Relaxed surfaces of Ba2KB12Se2Na (C2221)

Miller indices refer to the conventional cell with roughly a = 29.3 Å, b = 6.1 Å, c = 6.1 Å. A slab's termination, or an adsorbate's site, needn't be the most stable one. Unless it was free, the lattice is the bulk crystal's, which may come from another functional.

A (311) slab (72 B, 12 Ba, 6 K, 6 Na and 12 Se atoms), relaxed in r2SCAN with the first 42 atoms held:
108
Lattice="8.6 0 0 -2.1497 15.9916 0 0 0 27.6158" pbc="T T F"
Na 6.525 8.218 11.642
Na 2.073 8.156 11.781
B -0.88 13.812 11.846
B 0.879 13.807 11.844
B 3.42 13.811 11.835
B 5.179 13.816 11.837
B 2.149 14.942 12.339
B 6.449 14.949 12.342
B 0.004 2.211 12.388
B 4.294 2.206 12.385
K 2.149 4.488 12.43
Ba 6.449 4.498 12.434
B 4.299 0.558 13.048
K -0.001 11.019 12.959
Ba 4.299 11.009 12.955
B 2.144 13.292 13
B 6.454 13.297 13.002
B -0.001 0.565 13.051
B 1.269 1.705 13.547
B 3.029 1.699 13.545
B 5.57 1.695 13.554
B 7.329 1.7 13.557
B -0.001 2.798 14.035
B 4.299 2.787 14.03
Se 2.149 9.102 14.464
Se 6.449 9.076 14.453
B 2.144 12.588 14.612
B 6.454 12.583 14.61
B -0.006 1.186 14.713
B 4.304 1.181 14.711
Ba -0.001 14.874 14.659
Ba 4.299 14.89 14.666
Se -0.001 4.696 14.872
Se 4.299 4.671 14.86
B 2.149 10.986 15.294
B 6.449 10.975 15.289
Na 2.225 6.483 15.576
Na 6.373 6.422 15.715
B -0.88 12.076 15.769
B 0.878 12.082 15.772
B 3.42 12.077 15.781
B 5.179 12.072 15.779
Ba 2.154 5.757 8.192
K 6.449 5.908 8.195
B -0.782 15.493 8.232
B 0.786 15.54 8.218
B 0.012 3.861 8.529
B 4.291 3.872 8.541
B 0.121 0.635 8.766
B 4.179 0.641 8.755
K 4.295 12.891 8.941
B 0.026 2.266 9.086
B 4.279 2.275 9.083
Ba 0.006 12.741 9.089
B 2.036 15.145 9.206
B 6.561 15.129 9.192
B 5.584 3.4 9.61
B 7.32 3.395 9.606
B 1.289 3.404 9.652
B 3.014 3.408 9.654
B -0.005 4.53 10.102
B 4.308 4.543 10.114
Se 6.395 10.871 10.437
Se 2.194 10.847 10.455
Ba 6.445 0.599 10.665
Se 0.013 6.486 10.662
Se 4.285 6.503 10.689
B 2.152 14.275 10.682
B 6.443 14.285 10.687
B 0.001 2.937 10.776
B 4.302 2.943 10.777
Ba 2.151 0.692 10.893
B 2.148 12.682 11.371
B 6.451 12.692 11.37
B 2.143 13.223 16.251
B 6.456 13.215 16.25
B -0.004 0.477 16.356
B 4.304 0.481 16.358
Ba 2.146 2.789 16.476
K 6.452 2.773 16.453
Ba 0 9.081 16.76
B 2.158 11.588 16.934
B 6.439 11.578 16.928
B 2.149 14.801 16.92
B 6.452 14.796 16.917
K 4.284 9.238 16.981
B -0.862 15.97 17.477
B 0.863 15.974 17.478
B 3.446 15.981 17.464
B 5.156 15.977 17.463
B -0.013 1.085 18.027
B 4.312 1.095 18.025
B 2.033 10.701 18.401
B 6.559 10.742 18.433
B 2.159 15.478 18.483
B 6.443 15.467 18.482
Se 2.155 7.301 18.637
Ba 4.3 13.146 18.598
Ba 0.012 13.167 18.602
Se 6.452 7.355 18.707
Se 0.013 2.897 18.878
Se 4.285 2.912 18.874
B 2.017 9.216 18.892
B 6.54 9.247 18.877
B 0.794 10.328 19.396
B -0.773 10.413 19.362
Na 6.461 4.516 19.612
Na 2.132 4.539 19.796

A (311) slab (72 B, 12 Ba, 6 K, 6 Na and 12 Se atoms), relaxed in r2SCAN with the first 46 atoms held:
108
Lattice="8.6 0 0 -2.1497 15.9916 0 0 0 28.0231" pbc="T T F"
Se 6.45 12.545 11.835
Se 2.15 12.571 11.846
B 0.004 0.06 11.992
B 4.294 0.065 11.994
Ba 2.149 2.351 12.041
Ba 6.449 2.367 12.048
B 4.305 4.649 12.093
B -0.006 4.655 12.095
Se 4.3 8.139 12.242
Se 0 8.165 12.254
B 6.45 14.443 12.671
B 2.15 14.454 12.676
Na 2.225 9.952 12.958
Na 6.374 9.891 13.097
B -0.88 15.545 13.152
B 3.42 15.546 13.163
B 5.179 15.541 13.161
B 0.879 15.55 13.154
B -0.001 0.685 13.656
B 4.299 0.692 13.659
B -0.006 3.94 13.702
B 4.305 3.945 13.704
K 6.449 6.223 13.747
Ba 2.149 6.232 13.751
Ba 0 12.744 14.272
K 4.3 12.753 14.276
B 2.155 15.032 14.319
B 6.445 15.027 14.317
B -0.001 2.292 14.364
B 4.299 2.299 14.367
B 1.27 3.43 14.871
B 3.029 3.435 14.873
B 5.57 3.439 14.864
B 7.329 3.434 14.862
B -0.001 4.521 15.347
B 4.299 4.532 15.352
Se 2.149 10.811 15.769
Se 6.449 10.837 15.781
B 2.155 14.317 15.927
B 6.445 14.322 15.929
Ba 2.149 0.633 15.982
Ba 6.449 0.617 15.975
B 0.004 2.915 16.028
B 4.294 2.92 16.03
Se -0.001 6.405 16.177
Se 4.299 6.431 16.188
Se 2.157 14.429 7.787
Se 6.433 14.448 7.773
Ba 6.449 3.941 8.111
Ba 2.149 3.983 8.122
B 0.005 1.822 8.223
B 4.293 1.811 8.223
B 0.017 0.202 8.695
B 4.279 0.192 8.699
Na 6.761 12.075 9.022
Na 1.822 12.055 9.052
B 1.286 1.312 9.264
B 3.011 1.309 9.263
B 5.582 1.304 9.254
B 7.316 1.308 9.256
Ba 6.457 7.736 9.738
K 2.144 7.811 9.672
B -0.008 2.457 9.82
B 4.306 2.453 9.816
B -0.021 5.662 9.759
B 4.321 5.658 9.753
Ba 4.302 14.514 10.22
K -0.004 14.595 10.292
B 0.001 0.796 10.377
B 4.297 0.795 10.376
B -0.006 4.036 10.466
B 4.305 4.03 10.462
B 1.268 5.176 10.914
B 3.032 5.172 10.911
B 5.573 5.159 10.951
B 7.326 5.163 10.955
B 4.299 6.249 11.406
B 0 6.26 11.413
Na 6.464 8.186 16.474
B 2.151 12.702 16.532
B 6.449 12.716 16.54
Na 2.135 8.149 16.853
B 3.436 13.838 17.032
B 5.164 13.843 17.034
B -0.868 13.828 17.066
B 0.867 13.823 17.064
B 2.143 14.948 17.576
B 6.457 14.955 17.577
B -0.009 2.203 17.662
B 4.308 2.201 17.662
K 2.151 4.568 17.822
Ba 6.448 4.58 17.865
B 2.15 13.327 18.121
B 6.45 13.336 18.13
B -0.003 0.519 18.205
B 4.302 0.515 18.202
K -0.007 11.352 18.466
Ba 4.308 11.61 18.622
B 1.318 1.726 18.75
B 2.98 1.724 18.75
B 5.615 1.715 18.757
B 7.283 1.717 18.757
B 0.016 2.906 19.32
B 4.283 2.901 19.322
B 0.009 1.3 19.627
B 4.289 1.295 19.626
Se 0.001 4.614 20.205
Se 4.298 4.608 20.208

A (112) slab (96 B, 16 Ba, 8 K, 8 Na and 16 Se atoms), relaxed in r2SCAN with the first 62 atoms held:
144
Lattice="13.598 0 0 2.7196 14.6962 0 0 0 28.0671" pbc="T T F"
B 13.754 8.553 11.794
B 1.359 5.526 11.921
B 5.836 4.28 11.959
Ba 8.158 6.413 12.004
B 10.471 8.531 12.044
Na 13.014 13.757 11.955
B 1.359 7.275 12.084
B 2.566 4.256 12.202
B 14.957 9.701 12.309
B 5.845 8.502 12.354
K 8.158 10.609 12.393
Se 14.957 11.75 12.499
B 2.563 8.477 12.604
B 4.235 4.21 12.756
Se 5.439 0.933 12.86
K 12.238 2.075 12.966
B 0.953 4.177 13.004
B 5.439 2.983 13.05
B 4.232 8.432 13.158
B 9.925 4.148 13.316
B 5.439 5.408 13.276
Ba 12.238 6.27 13.356
B 5.439 7.157 13.438
B 14.56 8.399 13.4
Na 3.303 13.622 13.404
B 6.643 4.135 13.566
B 9.915 8.371 13.704
B 5.439 9.587 13.664
Ba 12.238 10.493 13.748
B 6.645 8.358 13.949
Se 5.439 11.653 13.856
B 8.311 4.078 14.119
Se 9.518 0.779 14.211
Ba 2.719 1.939 14.319
B 9.518 2.845 14.403
B 5.042 4.057 14.362
B 8.314 8.301 14.502
B 9.518 5.275 14.629
B 13.995 4.028 14.667
Ba 2.719 6.162 14.711
Na 7.574 13.505 14.663
B 9.518 7.024 14.792
B 5.032 8.279 14.751
B 10.725 4.005 14.91
B 9.518 9.449 15.017
B 14.004 8.25 15.062
K 2.719 10.357 15.101
Se 9.518 11.499 15.207
B 10.722 8.226 15.311
B 12.394 3.959 15.464
Se 13.597 0.681 15.568
K 6.798 1.823 15.674
B 9.112 3.925 15.712
B 13.597 2.731 15.758
B 12.391 8.18 15.866
B 4.485 3.896 16.024
B 13.597 5.156 15.984
Ba 6.798 6.018 16.064
B 13.597 6.905 16.146
B 9.121 8.147 16.108
Na 11.462 13.371 16.112
B 1.203 3.883 16.274
B 7.119 4.621 8.228
B 7.075 8.816 8.611
Se 6.686 1.277 8.709
B 5.615 4.585 8.795
Ba 13.475 2.491 8.964
B 6.765 3.226 9.008
B 5.571 8.782 9.181
Na 9.225 13.21 9.166
B 6.823 5.803 9.321
Ba 13.519 6.625 9.344
B 11.306 4.515 9.388
B 6.823 7.473 9.472
Se 6.665 12.025 9.526
B 8.073 4.471 9.565
B 6.816 10.039 9.649
K 13.557 10.821 9.608
B 11.222 8.691 9.864
B 8.049 8.751 9.972
Se 10.939 1.163 10.076
K 4.049 2.402 10.074
B 9.723 4.438 10.053
B 6.456 4.382 10.315
B 10.885 3.173 10.383
Ba 4.056 6.523 10.502
B 9.67 8.683 10.458
B 1.694 4.389 10.646
B 10.883 5.64 10.631
B 6.462 8.698 10.715
B 10.871 7.342 10.795
Ba 4.077 10.639 10.888
B 12.091 4.348 10.959
B 1.725 8.614 11.022
B 10.876 9.882 10.986
Se 10.925 11.895 11.066
B 12.108 8.602 11.318
Se 1.359 1.031 11.424
Ba 8.138 2.059 11.492
B 13.724 4.306 11.468
Na 6.38 13.935 11.451
B 1.367 3.08 11.712
B 10.499 4.273 11.678
B 4.45 8.143 16.397
B 13.6 9.337 16.381
B 14.827 8.108 16.607
Ba 6.758 10.36 16.632
B 2.853 3.811 16.745
Se 13.576 11.371 16.713
Na 15.896 12.991 16.921
Se 4.056 0.508 16.957
B 13.233 3.81 17.043
Ba 10.869 1.776 17.088
B 4.116 2.524 17.051
B 2.859 8.05 17.121
B 8.503 3.719 17.344
B 4.092 5.067 17.274
B 4.067 6.765 17.436
B 13.252 8.018 17.427
B 5.302 3.735 17.601
Ba 10.898 5.906 17.557
B 4.038 9.207 17.73
B 8.492 8.032 17.757
B 5.218 7.959 18.031
K 10.86 10.108 17.99
B 6.921 3.656 18.085
Se 4.003 11.202 18.126
B 3.751 3.7 18.183
Se 8.319 0.354 18.385
K 1.464 1.551 18.404
B 8.158 2.353 18.381
B 6.874 7.925 18.514
B 8.146 4.925 18.599
Ba 1.436 5.764 18.726
B 3.628 7.85 18.705
B 8.137 6.599 18.752
Na 8.536 13.83 18.807
B 9.399 3.614 18.869
B 8.168 9.176 19.077
Ba 15.036 9.786 19.189
B 9.333 7.834 19.276
B 7.896 3.562 19.44
Se 8.185 11.118 19.415
B 7.832 7.773 19.848

A (011) slab (120 B, 20 Ba, 10 K, 10 Na and 20 Se atoms), relaxed in r2SCAN with the first 44 atoms held:
180
Lattice="8.6 0 0 0 29.2663 0 0 0 26.9415" pbc="T T F"
B 2.155 19.824 12.201
B 6.445 19.83 12.2
B 2.144 24.065 12.2
B 6.455 24.071 12.2
B 0.005 5.197 12.591
B 4.295 5.191 12.591
B 4.305 9.432 12.592
B 8.594 9.437 12.591
Na 0.075 0 13.395
Na 4.224 0 13.547
K 2.149 3.094 13.471
Ba 6.449 3.084 13.471
Ba 2.149 7.308 13.471
Ba 6.449 7.325 13.471
Ba 2.149 11.549 13.471
K 6.449 11.539 13.471
Se 2.149 16.553 13.471
Se 6.449 16.581 13.471
B 2.149 18.627 13.471
B 6.449 18.639 13.471
B 0.879 19.829 13.476
B 3.42 19.829 13.466
B 5.179 19.835 13.466
B 7.72 19.835 13.476
B 2.149 21.068 13.471
B 6.449 21.075 13.471
B 2.149 22.824 13.471
B 6.449 22.832 13.471
B 0.879 24.069 13.466
B 3.42 24.069 13.476
B 5.179 24.075 13.476
B 7.72 24.075 13.466
B 2.149 25.26 13.471
B 6.449 25.272 13.471
Se 2.149 27.319 13.471
Se 6.449 27.347 13.471
B 8.594 9.432 14.35
B 0.004 5.191 14.351
B 4.294 5.197 14.35
B 4.305 9.437 14.35
B 2.144 19.824 14.741
B 6.454 19.83 14.741
B 2.155 24.065 14.742
B 6.444 24.071 14.741
B 2.154 19.831 8.28
B 6.442 19.805 8.285
B 2.144 24.071 8.265
B 6.454 24.051 8.263
K 6.456 3.296 9.115
K 2.145 11.448 9.06
Se 6.45 16.523 9.119
Se 2.133 16.554 9.064
Se 6.436 27.349 9.074
Se 2.162 27.376 9.107
Na 4.322 29.027 9.122
Ba 2.144 3.368 9.184
Ba 6.449 7.303 9.218
Ba 2.149 7.397 9.215
Ba 6.457 11.383 9.17
B 2.166 18.502 9.227
B 6.426 18.482 9.244
B 0.835 19.818 9.242
B 7.762 19.81 9.243
B 0.835 24.108 9.249
B 3.46 24.098 9.235
B 5.138 24.091 9.234
B 7.762 24.101 9.248
B 2.138 25.388 9.223
B 6.46 25.371 9.215
B 3.464 19.812 9.256
B 5.131 19.805 9.258
B 2.148 21.117 9.275
B 6.448 21.1 9.272
B 2.148 22.793 9.256
B 6.45 22.777 9.256
Na 8.576 28.926 9.491
B 0.019 5.232 10.039
B 4.28 5.225 10.039
B 4.322 9.4 10.035
B 8.578 9.409 10.037
B 2.146 19.789 10.436
B 6.451 19.78 10.438
B 2.149 24.129 10.431
B 6.449 24.117 10.43
Na 2.261 14.727 11.145
Se 4.287 1.94 11.168
Se 0.013 1.965 11.19
Se 4.304 12.656 11.171
Se 8.594 12.682 11.178
B 0.001 4.03 11.296
B 4.298 4.017 11.292
B 1.274 5.222 11.341
B 3.025 5.216 11.34
B 5.568 5.212 11.304
B 7.33 5.217 11.304
B 4.3 6.444 11.33
B -0.001 6.451 11.331
B 4.3 8.185 11.332
B 8.599 8.192 11.331
B 1.266 9.428 11.298
B 3.033 9.422 11.297
B 5.573 9.42 11.337
B 7.327 9.425 11.338
B 4.302 10.605 11.294
B 8.598 10.619 11.297
Na 6.342 14.725 11.299
Ba 0.004 17.63 11.275
K 4.291 17.663 11.292
Ba 4.299 21.914 11.343
Ba 8.599 21.93 11.342
Ba 4.305 26.204 11.308
K 8.595 26.164 11.322
B 0.001 4.017 15.65
B 4.298 4.03 15.646
B 1.274 5.216 15.601
B 3.025 5.222 15.601
B 5.568 5.217 15.638
B 7.331 5.212 15.638
B 8.599 6.444 15.611
B 4.3 6.451 15.61
B 4.3 8.192 15.61
B 8.599 8.185 15.61
B 1.266 9.422 15.644
B 3.033 9.428 15.644
B 5.572 9.425 15.604
B 7.326 9.42 15.604
B 4.301 10.619 15.644
B 8.597 10.605 15.647
Na 6.557 14.725 15.642
K 0.008 17.663 15.649
Ba 0 21.914 15.598
Ba 4.3 21.93 15.6
K 4.304 26.164 15.619
Ba 8.594 26.204 15.634
Ba 4.295 17.63 15.667
Se 0.012 1.94 15.773
Se 4.286 1.965 15.752
Se 4.305 12.682 15.763
Se 8.595 12.656 15.771
Na 2.038 14.727 15.796
B 2.153 19.789 16.506
B 6.448 19.78 16.504
B 2.15 24.129 16.51
B 6.45 24.117 16.512
B 0.019 5.225 16.902
B 4.28 5.232 16.902
B 4.321 9.409 16.905
B 8.577 9.4 16.907
Na 4.323 28.926 17.451
Ba 6.45 7.303 17.723
Ba 2.15 7.397 17.727
B 2.133 18.502 17.714
B 6.473 18.482 17.698
B 0.835 19.812 17.686
B 3.464 19.818 17.699
B 5.137 19.81 17.698
B 7.768 19.805 17.684
B 2.151 21.117 17.666
B 6.451 21.1 17.67
B 2.151 22.793 17.686
B 6.449 22.777 17.685
B 0.839 24.098 17.707
B 3.464 24.108 17.693
B 5.137 24.101 17.694
B 7.761 24.091 17.707
B 2.161 25.388 17.718
B 6.439 25.371 17.727
K 6.443 3.296 17.826
Ba 2.155 3.368 17.758
Ba 6.442 11.383 17.771
Se 6.449 16.523 17.822
Se 2.137 27.376 17.835
Na 8.577 29.027 17.819
K 2.154 11.448 17.881
Se 2.166 16.554 17.878
Se 6.463 27.349 17.867
B 2.145 19.831 18.661
B 6.457 19.805 18.657
B 2.155 24.071 18.676
B 6.445 24.051 18.679

A (221) slab (96 B, 16 Ba, 8 K, 8 Na and 16 Se atoms), relaxed in r2SCAN with the first 65 atoms held:
144
Lattice="13.5976 0 0 1.3599 14.8837 0 0 0 28.8432" pbc="T T F"
B 9.672 7.77 12.145
Ba 4.08 9.935 12.147
B 12.082 12.086 12.161
B 10.879 9.067 12.308
B 6.402 7.814 12.386
Se 13.598 0.57 12.504
B 1.757 7.869 12.686
B 13.751 12.182 12.709
Ba 8.159 14.336 12.712
B 10.879 6.672 12.753
Na 8.887 2.626 12.911
Ba 4.08 5.766 12.922
B 12.085 7.915 12.926
B 10.482 12.237 12.946
B 1.36 13.43 12.88
Se 10.879 4.648 13.129
B 5.837 12.293 13.248
B 1.36 11.035 13.326
B 13.755 8.011 13.474
Ba 8.159 10.166 13.487
B 2.568 12.327 13.489
B 1.36 9.308 13.647
B 10.472 8.067 13.719
Se 4.08 0.846 13.836
B 5.846 8.124 14.025
B 4.236 12.434 14.035
Na 12.87 2.84 14.059
B 1.36 6.908 14.092
K 12.238 14.574 14.051
B 5.44 13.69 14.215
K 8.159 6.024 14.257
B 2.564 8.16 14.273
B 14.552 12.479 14.282
Se 1.36 4.869 14.472
B 9.925 12.536 14.588
B 5.44 11.291 14.661
B 4.233 8.267 14.819
Ba 12.238 10.432 14.821
B 6.643 12.583 14.835
B 5.44 9.564 14.982
B 0.964 8.31 15.059
Se 8.159 1.067 15.178
B 5.44 7.169 15.427
B 9.916 8.366 15.36
B 8.312 12.679 15.382
Ba 2.72 14.833 15.386
Na 3.448 3.123 15.585
Ba 12.238 6.262 15.596
B 6.647 8.412 15.6
B 5.043 12.733 15.62
B 9.519 13.927 15.554
Se 5.44 5.145 15.803
B 13.995 12.789 15.921
B 9.519 11.532 15.999
B 8.316 8.508 16.148
Ba 2.72 10.663 16.161
B 10.726 12.824 16.163
B 9.519 9.805 16.32
B 5.033 8.564 16.392
Se 12.238 1.343 16.51
K 5.44 0.188 16.725
Na 7.431 3.337 16.733
B 14.005 8.621 16.699
B 12.395 12.931 16.709
B 9.519 7.405 16.766
B 2.881 11.382 8.268
Se 2.581 14.722 8.371
B 1.383 11.519 8.868
B 2.665 12.847 8.945
B 2.933 7.218 9.005
B 2.666 10.299 9.454
B 1.434 7.293 9.612
B 7.066 11.615 9.577
B 3.902 11.654 9.57
B 2.672 8.646 9.739
Se 5.536 0.085 9.794
Ba 13.523 13.921 9.89
Na 5.231 2.893 9.979
Na 1.142 1.966 10.087
B 5.512 11.733 10.053
B 2.665 6.094 10.152
B 6.775 13.084 10.228
B 3.922 7.423 10.333
B 2.333 11.801 10.324
B 7.093 7.44 10.366
Se 2.709 4.146 10.477
Ba 13.526 9.659 10.65
B 6.759 10.521 10.739
B 5.54 7.515 10.844
B 11.129 11.86 10.828
B 8.003 11.857 10.896
B 6.777 8.883 11.045
B 2.338 7.54 11.087
Se 9.506 0.346 11.184
K 4.131 14.205 11.301
K 13.492 5.451 11.401
B 9.598 11.936 11.401
B 6.816 6.32 11.52
B 11.217 7.664 11.492
B 6.39 12.019 11.59
B 10.827 13.299 11.607
B 8.044 7.677 11.673
Se 6.801 4.37 11.848
B 1.76 12.053 11.932
B 10.836 10.751 12.042
K 2.709 6.55 16.921
B 10.724 8.658 16.948
B 9.136 12.969 16.947
B 13.586 14.181 16.891
B 4.415 13.054 17.201
B 13.588 11.793 17.334
Se 9.478 5.384 17.362
B 12.383 8.774 17.505
B 14.768 13.088 17.515
B 13.581 10.07 17.65
Ba 6.786 10.969 17.579
B 9.127 8.806 17.711
Na 11.749 3.735 17.881
Ba 9.529 0.194 18.034
Se 2.75 1.613 17.963
B 4.393 8.857 17.993
B 2.862 13.207 17.969
B 13.574 7.701 18.146
B 4.027 14.501 18.247
Ba 6.727 6.933 18.346
B 1.175 8.93 18.27
B 13.177 13.237 18.303
B 3.986 12.015 18.627
Se 13.578 5.695 18.742
B 2.84 9.004 18.74
Ba 10.875 11.116 18.792
B 5.012 13.313 18.836
B 3.982 10.349 18.939
B 13.195 9.111 19.089
Na 2.376 4.036 19.169
K 0.06 0.582 19.468
B 4.004 7.926 19.467
B 5.066 9.231 19.614
B 3.605 13.466 19.593
K 10.833 7.251 19.687
Se 4.104 5.998 20.087
Ba 1.418 11.504 20.159
B 3.591 9.377 20.344
Ba 1.443 7.556 20.973

A (112) slab (96 B, 16 Ba, 8 K, 8 Na and 16 Se atoms), relaxed in r2SCAN with the first 62 atoms held:
144
Lattice="13.598 0 0 2.7196 14.6962 0 0 0 28.0729" pbc="T T F"
B 4.232 8.432 11.807
B 5.439 5.408 11.925
B 9.925 4.148 11.965
Ba 12.238 6.27 12.005
B 14.56 8.399 12.049
B 5.439 7.157 12.087
Na 3.303 13.622 12.053
B 6.643 4.135 12.215
B 5.439 9.587 12.313
B 9.915 8.371 12.353
Ba 12.238 10.493 12.397
Se 5.439 11.653 12.505
B 6.645 8.358 12.598
B 8.311 4.078 12.768
Se 9.518 0.779 12.86
Ba 2.719 1.939 12.968
B 5.042 4.057 13.011
B 9.518 2.845 13.052
B 8.314 8.301 13.151
B 13.995 4.028 13.316
B 9.518 5.275 13.278
Na 7.574 13.505 13.312
Ba 2.719 6.162 13.36
B 9.518 7.024 13.44
B 5.032 8.279 13.4
B 10.725 4.005 13.559
B 14.004 8.25 13.711
B 9.518 9.449 13.666
K 2.719 10.357 13.75
Se 9.518 11.499 13.856
B 10.722 8.226 13.96
B 12.394 3.959 14.113
Se 13.597 0.681 14.217
K 6.798 1.823 14.323
B 13.597 2.731 14.407
B 9.112 3.925 14.361
B 12.391 8.18 14.515
B 13.597 5.156 14.633
B 4.485 3.896 14.673
Ba 6.798 6.018 14.713
B 13.597 6.905 14.795
B 9.121 8.147 14.757
Na 11.462 13.371 14.761
B 1.203 3.883 14.923
B 13.597 9.335 15.021
B 4.476 8.119 15.061
Ba 6.798 10.241 15.105
Se 13.597 11.401 15.213
B 14.804 8.107 15.305
B 2.872 3.826 15.476
Se 4.079 0.527 15.568
Ba 10.878 1.687 15.676
B 13.2 3.805 15.719
B 4.079 2.593 15.76
B 2.875 8.049 15.859
B 8.555 3.777 16.024
B 4.079 5.023 15.986
Na 15.733 13.254 16.02
Ba 10.878 5.91 16.068
B 4.079 6.772 16.148
B 13.191 8.027 16.108
B 5.286 3.753 16.266
B 11.138 4.511 8.229
Se 10.671 1.195 8.54
B 11.191 8.683 8.594
B 9.635 4.459 8.801
K 3.975 2.36 8.877
B 10.848 3.109 9.001
B 9.693 8.658 9.172
B 10.885 5.674 9.328
Ba 4.04 6.548 9.36
Na 13.328 13.282 9.412
B 10.904 7.343 9.472
B 1.652 4.335 9.579
B 12.096 4.317 9.582
B 10.879 9.901 9.631
Na 8.925 13.68 9.625
B 1.819 8.565 9.714
Ba 3.989 10.568 9.656
Se 10.886 11.889 9.709
B 12.161 8.604 9.942
Se 1.413 0.979 10.114
B 13.701 4.284 10.078
Ba 8.223 2.237 10.239
B 10.52 4.247 10.317
B 1.318 2.94 10.387
B 13.815 8.54 10.408
Ba 8.134 6.428 10.506
B 5.791 4.285 10.634
B 1.342 5.562 10.629
B 10.547 8.561 10.71
B 1.371 7.26 10.773
B 2.607 4.225 10.938
B 5.805 8.497 11.019
B 14.987 9.691 10.952
K 8.158 10.479 10.964
Se 15.035 11.729 11.041
B 2.577 8.461 11.319
Se 5.42 0.936 11.396
B 4.229 4.202 11.447
K 12.177 1.886 11.485
B 0.988 4.134 11.618
B 5.446 2.981 11.688
B 8.533 8.039 16.439
B 4.074 9.206 16.38
K 10.901 10.147 16.539
B 5.293 7.986 16.634
B 6.944 3.718 16.749
Se 4.07 11.233 16.695
Se 8.045 0.429 17.014
B 3.709 3.68 17.047
K 1.362 1.604 17.102
B 8.137 2.475 17.111
B 6.923 7.966 17.148
Na 6.155 13.017 17.227
B 12.58 3.596 17.345
B 8.148 4.923 17.299
B 8.162 6.631 17.449
B 3.723 7.894 17.426
Ba 1.377 5.748 17.556
B 9.308 3.638 17.658
B 8.173 9.174 17.726
B 12.581 7.895 17.76
Ba 14.902 9.978 17.939
B 9.367 7.875 18.015
Se 8.151 11.182 18.022
B 10.966 3.552 18.118
Se 12.309 0.219 18.256
B 7.714 3.603 18.346
Ba 5.536 1.66 18.402
B 12.274 2.196 18.375
B 10.993 7.82 18.503
B 12.23 4.792 18.603
B 7.81 7.796 18.597
Ba 5.515 5.665 18.738
Na 10.648 12.822 18.739
B 12.225 6.461 18.751
B 13.438 3.488 18.86
B 12.222 9.029 19.083
B 13.46 7.704 19.275
K 5.491 9.786 19.264
B 11.941 3.404 19.433
Se 12.416 10.942 19.512
B 11.957 7.619 19.849

A (201) slab (48 B, 8 Ba, 4 K, 4 Na and 8 Se atoms), relaxed in r2SCAN with the first 27 atoms held:
72
Lattice="6.0813 0 0 -3.0406 15.8464 0 0 0 26.6327" pbc="T T F"
B 3.041 12.942 11.385
Se 3.041 4.061 11.783
B 2.139 0.697 12.212
B 3.943 0.692 12.214
K 0 2.976 12.234
B 3.041 10.689 12.321
Na 4.668 6.417 12.45
B 3.041 2.146 12.579
K 0 9.858 12.666
B -2.139 12.142 12.686
B 2.139 12.138 12.688
Se 3.041 8.773 13.117
B 0 15.738 13.515
B -0.895 12.624 13.832
B 0.895 12.62 13.834
B 2.139 1.379 13.866
B 3.942 1.383 13.864
Ba 3.041 14.932 13.851
B 0 14.116 14.19
Se 0 5.202 14.601
B 0.895 1.851 15.017
B 5.186 1.855 15.015
Ba 3.041 4.152 15.038
B 0 11.867 15.124
Na 1.413 7.584 15.258
B 0 3.301 15.391
Ba 3.041 11.016 15.478
Ba 3.044 12.715 8.11
B 0.025 13.46 8.21
B 0.828 10.334 8.285
B -0.78 10.354 8.293
B 0.007 11.831 8.541
B 0.847 14.796 8.54
B -0.814 14.797 8.554
Se 0.019 2.769 8.795
Ba 3.078 1.782 9.274
B -2.134 15.378 9.418
B 2.162 15.388 9.411
B 0.001 9.507 9.533
Ba 3.026 8.814 9.739
B 0.021 0.987 9.771
Na 1.111 5.078 9.822
B -0.863 10.989 9.974
B 0.847 10.99 9.974
Se -0.033 7.583 10.172
B 3.046 14.573 10.74
B -2.151 11.455 11.039
B 2.143 11.46 11.04
B 0.905 0.229 11.076
B 5.19 0.23 11.072
Ba 0.003 13.749 11.18
B -0.889 13.307 15.484
B 0.88 13.308 15.497
Se 0 9.975 15.965
B 0.001 1.035 16.318
B -2.183 13.742 16.582
B 2.167 13.735 16.573
B 0.883 2.543 16.699
B 5.212 2.509 16.701
Ba 3.064 0.207 16.798
B 3.086 15.291 16.948
B 2.275 2.961 17.539
B 3.857 3.018 17.643
Se 2.857 6.309 17.908
B 3.129 4.387 17.976
B 3.139 12.915 17.954
Na -1.591 8.776 18.129
B -2.096 14.436 18.223
B 2.395 14.375 18.158
K -0.01 4.796 18.542
K 0.067 12.23 18.592
Se 3.086 11.112 18.796
